Relaxed surfaces of BaAg2Zn3 (P6/mmm)

Miller indices refer to the conventional cell with roughly a = 5.8 Å, c = 4.3 Å. A slab's termination, or an adsorbate's site, needn't be the most stable one. Unless it was free, the lattice is the bulk crystal's, which may come from another functional.

A (10-11) slab (6 Ag, 3 Ba and 9 Zn atoms), relaxed in RPBE with the first 12 atoms held:
18
Lattice="5.8924 0 0 2.9462 6.8523 0 0 0 25.4494" pbc="T T F"
Ag 2.946 4.487 6.738
Ba 5.892 6.198 7.566
Zn 1.328 2.767 8.008
Zn 4.564 2.767 8.008
Ag 5.892 0.486 8.907
Zn 2.946 4.578 9.488
Ag 2.946 1.785 10.056
Ba 5.892 3.052 11.191
Zn 4.419 6.478 11.191
Zn 7.365 6.478 11.191
Ag 2.946 4.319 12.326
Zn 2.946 1.526 12.894
Ag 5.892 5.563 13.32
Zn 1.422 3.293 14.55
Zn 4.471 3.293 14.55
Ba 2.946 6.744 14.815
Ag 2.946 1.247 15.67
Zn 5.892 5.232 16.023

A (10-11) slab with CO added as an adsorbate (6 Ag, 3 Ba, 1 C, 1 O and 9 Zn atoms), relaxed in RPBE with the first 12 atoms held:
20
Lattice="5.8924 0 0 2.9462 6.8523 0 0 0 25.4494" pbc="T T F"
Zn 5.892 5.213 6.826
Ag 2.946 1.248 7.27
Ba 2.946 6.751 8.104
Zn 1.43 3.299 8.377
Zn 4.463 3.299 8.377
Ag 5.892 5.586 9.488
Zn 2.946 1.526 10.056
Ag 2.946 4.319 10.623
Ba 5.892 3.052 11.758
Zn 4.419 6.478 11.758
Zn 7.365 6.478 11.758
Ag 2.946 1.785 12.894
Zn 2.949 4.673 13.462
Ag 5.902 0.57 14.044
Zn 4.542 2.827 14.948
Zn 1.356 2.841 14.957
Ba 5.893 6.292 15.457
Ag 2.964 4.566 16.216
C 3.65 5.671 18.015
O 4.659 6.225 18.243

A (10-11) slab with CO added as an adsorbate (6 Ag, 3 Ba, 1 C, 1 O and 9 Zn atoms), relaxed in RPBE with the first 12 atoms held:
20
Lattice="5.8924 0 0 2.9462 6.8523 0 0 0 25.4494" pbc="T T F"
Zn 5.892 5.213 6.826
Ag 2.946 1.248 7.27
Ba 2.946 6.751 8.104
Zn 1.43 3.299 8.377
Zn 4.463 3.299 8.377
Ag 5.892 5.586 9.488
Zn 2.946 1.526 10.056
Ag 2.946 4.319 10.623
Ba 5.892 3.052 11.758
Zn 4.419 6.478 11.758
Zn 7.365 6.478 11.758
Ag 2.946 1.785 12.894
Zn 2.953 4.666 13.405
Ag 5.898 0.548 14.059
Zn 1.342 2.814 14.932
Zn 4.537 2.851 14.959
Ba 5.929 6.268 15.487
Ag 2.916 4.612 16.154
C 7.61 5.797 17.946
O 8.046 5.803 19.021

A (10-11) slab with CO added as an adsorbate (6 Ag, 3 Ba, 1 C, 1 O and 9 Zn atoms), relaxed in RPBE with the first 12 atoms held:
20
Lattice="5.8924 0 0 2.9462 6.8523 0 0 0 25.4494" pbc="T T F"
Zn 5.892 5.213 6.826
Ag 2.946 1.248 7.27
Ba 2.946 6.751 8.104
Zn 1.43 3.299 8.377
Zn 4.463 3.299 8.377
Ag 5.892 5.586 9.488
Zn 2.946 1.526 10.056
Ag 2.946 4.319 10.623
Ba 5.892 3.052 11.758
Zn 4.419 6.478 11.758
Zn 7.365 6.478 11.758
Ag 2.946 1.785 12.894
Zn 2.919 4.712 13.387
Ag 5.997 0.52 14.021
Zn 1.622 2.905 15.009
Ag 4.398 3.021 15.038
Ba 6 6.264 15.632
Zn 5.986 1.316 16.595
C 6.237 3.363 16.79
O 6.276 4.344 17.519

A (10-11) slab (6 Ag, 3 Ba and 9 Zn atoms), relaxed in RPBE with the first 12 atoms held:
18
Lattice="5.8924 0 0 2.9462 6.8523 0 0 0 25.4494" pbc="T T F"
Zn 5.892 5.213 6.826
Ag 2.946 1.248 7.27
Ba 2.946 6.751 8.104
Zn 1.43 3.299 8.377
Zn 4.463 3.299 8.377
Ag 5.892 5.586 9.488
Zn 2.946 1.526 10.056
Ag 2.946 4.319 10.623
Ba 5.892 3.052 11.758
Zn 4.419 6.478 11.758
Zn 7.365 6.478 11.758
Ag 2.946 1.785 12.894
Zn 2.945 4.654 13.397
Ag 5.894 0.526 14.065
Zn 4.56 2.805 14.949
Zn 1.345 2.792 14.964
Ba 5.896 6.222 15.395
Ag 2.942 4.578 16.141
